Relaxed structures from a DFT study of N on O's site in amorphous In-Ga-Zn oxide (In:Ga:Zn = 2:2:1)

They can include metastable forms and reference structures, such as a clean host or a free molecule. Learned potentials proposed many of the starting structures, and made any amorphous part.

A periodic cell (Ga28In28NO97Zn14, charge -1), relaxed in HSE06:
168
Lattice="12.9777 0 0 0 12.9777 0 0 0 12.9777" pbc="T T T"
O 7.704 7.741 0.042
Ga 9.266 10.763 0.077
Ga 6.259 11.223 0.144
O 5.187 5.755 0.174
O 6.005 0.03 0.436
Zn 4.879 3.721 0.397
Zn 2.169 2.338 0.545
In 10.875 5.221 0.601
In 3.293 6.641 0.557
In 12.897 10.163 0.633
O 9.417 3.8 0.707
Ga 9.459 7.85 0.686
O 1.985 9.841 1.013
O 3.202 0.811 1.098
O 9.077 0.817 1.133
O 4.885 10.277 1.08
O 7.787 11.045 1.14
O 12.727 12.335 1.072
O 9.986 9.517 1.286
In 6.425 6.849 1.54
Ga 0.523 6.822 1.622
O 12.513 8.347 1.718
O 9.719 6.524 1.941
O 12.411 5.373 1.954
In 7.289 0.169 2.167
O 1.654 3.16 2.243
O 4.41 7.609 2.158
In 9.589 2.465 2.34
O 4.648 3.524 2.327
O 2.126 6.215 2.296
O 11.667 2.574 2.536
O 7.061 5.158 2.571
Ga 5.28 9.236 2.608
Zn 3.791 0.055 2.708
Ga 0.04 3.847 2.742
Zn 8.367 9.835 2.843
O 7.528 2.192 2.929
N 6.985 8.4 2.919
Ga 1.965 10.101 2.891
O 0.175 10.574 2.908
Ga 12.533 12.343 2.937
Ga 6.308 3.579 3.099
O 5.601 0.005 3.409
Ga 3.125 3.239 3.353
In 11.465 9.326 3.374
O 10.94 11.628 3.476
In 8.807 5.766 3.558
O 2.77 11.584 3.57
O 8.082 11.747 3.729
O 2.119 8.645 3.94
In 3.185 6.733 3.991
O 0.173 0.603 4.124
O 9.428 3.881 4.104
O 3.405 1.587 4.183
O 9.632 9.132 4.183
O 5.05 9.979 4.231
O 9.854 1.196 4.39
In 11.756 2.057 4.647
O 12.902 3.958 4.566
Ga 9.645 12.325 4.569
O 2.944 4.493 4.663
Zn 6.45 11.353 4.779
O 6.111 3.349 4.936
O 5.015 6.618 5.038
In 6.632 7.977 5.032
O 12.345 8.21 4.952
Zn 1.796 0.952 5.123
In 5.285 1.188 5.164
In 8.295 2.487 5.245
O 8.127 6.434 5.354
In 3.546 10.992 5.452
Ga 1.133 8.351 5.648
O 7.254 0.883 5.878
Zn 5.287 4.879 5.92
O 2.369 7.002 5.929
Zn 9.211 9.827 5.94
O 7.241 9.739 6.051
O 5.241 12.161 6.112
Ga 12.314 4.528 6.233
O 1.587 10.021 6.317
O 9.742 11.675 6.287
Ga 2.344 4.013 6.406
O 2.32 12.559 6.413
O 10.966 5.786 6.472
Ga 11.537 7.573 6.509
O 11.669 2.834 6.565
O 1.757 2.251 6.677
Zn 4.003 7.442 6.848
O 4.154 9.53 6.823
In 8.859 5.234 6.865
O 8.824 3.238 7.135
O 10.136 8.569 7.144
O 12.062 12.832 7.073
O 0.865 4.886 7.193
In 0.628 11.591 7.249
O 4.857 1.602 7.317
O 3.899 4.443 7.263
O 5.901 7.647 7.398
O 0.146 7.766 7.381
O 6.528 4.852 7.634
In 6.565 0.297 7.753
In 6.027 9.751 7.814
Ga 10.336 12.545 7.911
In 3.003 0.911 7.987
In 12.565 1.738 8.066
In 2.75 9.685 8.34
In 5.258 3.337 8.514
O 8.442 6.468 8.517
O 8.538 12.95 8.476
In 1.183 6.441 8.601
Ga 6.541 6.429 8.563
Ga 9.231 8.203 8.65
O 2.931 7.577 8.757
O 10.724 1.177 8.901
O 6.309 11.562 8.939
O 1.152 0.549 9.008
O 0.988 10.508 9.025
O 3.402 11.982 9.016
In 8.966 2.265 9.059
O 7.833 9.3 9.113
O 6.807 1.997 9.268
O 10.472 11.2 9.336
O 4.544 9.632 9.521
O 3.192 2.503 9.622
O 12.884 2.989 9.719
O 10.127 3.905 9.941
In 8.323 11.352 9.895
O 10.13 7.532 10.061
O 4.959 4.597 10.18
Zn 9.423 5.673 10.234
Ga 4.825 11.407 10.208
O 1.902 5.183 10.289
O 12.86 6.86 10.337
O 6.086 7.157 10.257
Zn 4.148 7.878 10.291
In 1.748 11.939 10.337
Zn 1.436 2.053 10.372
Ga 3.294 4.038 10.672
O 4.934 0.191 10.931
Ga 11.504 3.113 10.894
Ga 11.397 11.125 10.895
Ga 11.561 7.87 11.129
In 7.237 8.691 11.201
O 12.938 12.046 11.334
In 6.659 1.193 11.376
O 8.682 2.117 11.352
Zn 6.113 5.51 11.428
O 8.004 5.178 11.462
Ga 0.57 5.583 11.489
O 8.926 9.889 11.48
O 6.069 10.425 11.51
O 8.102 12.612 11.539
O 12.023 9.56 11.736
O 3.255 11.261 11.72
O 11.248 1.573 12.025
O 12.177 4.456 12.059
O 3.681 8.18 12.15
O 1.163 1.429 12.155
Ga 9.547 0.682 12.309
Ga 8.175 3.603 12.343
O 10.512 11.943 12.371
O 3.158 3.751 12.491
Zn 4.057 0.126 12.618
Ga 12.65 0.458 12.556
O 6.457 2.944 12.605
O 10.737 7.038 12.568
O 1.241 6.571 12.88
Ga 3.469 9.845 12.881

A periodic cell (Ga28In28O98Zn14), relaxed in r2SCAN:
168
Lattice="12.9777 0 0 0 12.9777 0 0 0 12.9777" pbc="T T T"
O 7.674 7.79 0.11
Ga 9.233 10.783 0.076
O 5.181 5.707 0.151
Ga 6.23 11.232 0.159
O 5.976 0.038 0.448
Zn 4.853 3.678 0.4
Zn 2.135 2.365 0.543
In 3.27 6.565 0.517
In 10.854 5.22 0.619
In 12.876 10.184 0.618
O 9.382 3.805 0.732
Ga 9.466 7.874 0.683
O 1.969 9.806 1.01
O 3.204 0.859 1.112
O 4.866 10.268 1.105
O 12.717 12.351 1.102
O 9.064 0.801 1.151
O 7.75 11.011 1.173
O 9.97 9.545 1.307
In 6.413 6.801 1.494
Ga 0.505 6.84 1.613
O 12.476 8.355 1.702
O 12.385 5.401 1.991
O 9.685 6.554 1.951
O 4.478 7.573 2.135
In 7.263 0.187 2.182
O 1.637 3.176 2.237
O 4.635 3.559 2.336
O 2.12 6.224 2.278
In 9.579 2.464 2.358
O 11.66 2.579 2.541
O 7.056 5.217 2.641
Ga 5.21 9.225 2.608
Zn 3.775 0.044 2.696
Ga 0.024 3.863 2.753
Zn 8.393 9.922 2.834
O 7.502 2.217 2.945
O 6.953 8.431 2.904
Ga 1.943 10.067 2.886
O 0.167 10.567 2.932
Ga 12.51 12.329 2.961
Ga 6.291 3.618 3.123
Ga 3.107 3.231 3.35
In 11.419 9.318 3.362
O 5.577 12.936 3.424
O 2.843 11.511 3.541
O 10.911 11.596 3.497
In 8.842 5.801 3.613
O 8.069 11.749 3.747
In 3.152 6.687 4.008
O 2.128 8.623 3.956
O 0.163 0.588 4.14
O 9.43 3.897 4.144
O 3.378 1.572 4.173
O 9.546 9.079 4.16
O 5.137 9.842 4.29
O 9.835 1.196 4.381
O 12.914 3.954 4.585
Ga 9.633 12.333 4.598
In 11.749 2.054 4.664
O 2.927 4.486 4.668
Zn 6.461 11.369 4.823
O 12.314 8.21 4.942
O 6.083 3.35 4.957
O 5.004 6.6 5.005
Zn 1.774 0.962 5.134
In 6.539 8.02 5.132
In 5.257 1.18 5.165
In 8.27 2.483 5.257
O 8.074 6.502 5.37
In 3.526 10.962 5.46
Ga 1.106 8.34 5.658
O 7.241 0.844 5.863
Zn 5.244 4.876 5.922
Zn 9.204 9.826 5.93
O 2.338 6.975 5.955
O 7.241 9.773 6.076
O 5.217 12.129 6.13
Ga 12.26 4.542 6.226
O 1.564 10.017 6.317
O 9.725 11.668 6.309
Ga 2.295 4.019 6.411
O 10.907 5.799 6.446
O 2.305 12.556 6.403
Ga 11.504 7.577 6.505
O 11.598 2.855 6.575
O 1.709 2.25 6.695
O 4.129 9.504 6.831
In 8.791 5.232 6.867
Zn 3.955 7.415 6.897
O 12.036 12.876 7.04
O 10.108 8.582 7.141
O 8.782 3.226 7.157
O 0.81 4.875 7.202
In 0.589 11.6 7.245
O 4.833 1.601 7.302
O 3.852 4.464 7.271
O 5.871 7.647 7.392
O 0.116 7.775 7.377
O 6.5 4.857 7.615
In 6.554 0.307 7.768
In 5.995 9.774 7.842
Ga 10.338 12.568 7.925
In 2.984 0.896 7.995
In 12.571 1.781 8.058
In 2.713 9.696 8.357
O 8.538 0.002 8.494
In 5.224 3.333 8.512
O 8.405 6.471 8.531
In 1.149 6.433 8.599
Ga 6.506 6.424 8.572
Ga 9.198 8.207 8.644
O 2.911 7.572 8.763
O 10.744 1.187 8.945
O 1.127 0.552 9.019
O 0.933 10.516 9.039
O 6.292 11.583 8.975
O 3.381 11.958 9.015
In 8.957 2.262 9.079
O 7.801 9.309 9.115
O 6.774 1.998 9.284
O 10.465 11.203 9.335
O 4.529 9.62 9.537
O 3.188 2.506 9.629
O 12.889 3.023 9.736
In 8.316 11.35 9.903
O 10.11 3.916 9.959
O 10.083 7.546 10.071
O 4.93 4.623 10.162
Zn 9.413 5.682 10.243
Ga 4.797 11.4 10.236
O 1.887 5.2 10.293
O 12.808 6.832 10.32
O 6.062 7.154 10.267
Zn 4.123 7.858 10.296
Zn 1.428 2.061 10.378
In 1.727 11.948 10.357
Ga 3.27 4.052 10.676
O 4.887 0.199 10.937
Ga 11.492 3.11 10.902
Ga 11.393 11.121 10.894
Ga 11.534 7.867 11.119
In 7.209 8.684 11.21
In 6.635 1.18 11.386
O 8.666 2.106 11.363
Zn 6.103 5.478 11.411
O 12.935 12.017 11.396
O 7.996 5.199 11.49
Ga 0.536 5.57 11.485
O 8.912 9.867 11.499
O 6.037 10.424 11.531
O 8.084 12.584 11.581
O 11.997 9.549 11.729
O 3.249 11.25 11.736
O 11.24 1.577 12.049
O 12.165 4.437 12.09
O 1.179 1.407 12.154
O 3.703 8.151 12.161
Ga 9.541 0.679 12.322
Ga 8.162 3.604 12.349
O 10.505 11.94 12.381
O 3.122 3.807 12.511
Zn 4.013 0.153 12.618
Ga 12.644 0.467 12.583
O 6.439 2.943 12.609
O 10.711 7.035 12.565
O 1.205 6.583 12.865
Ga 3.454 9.818 12.88
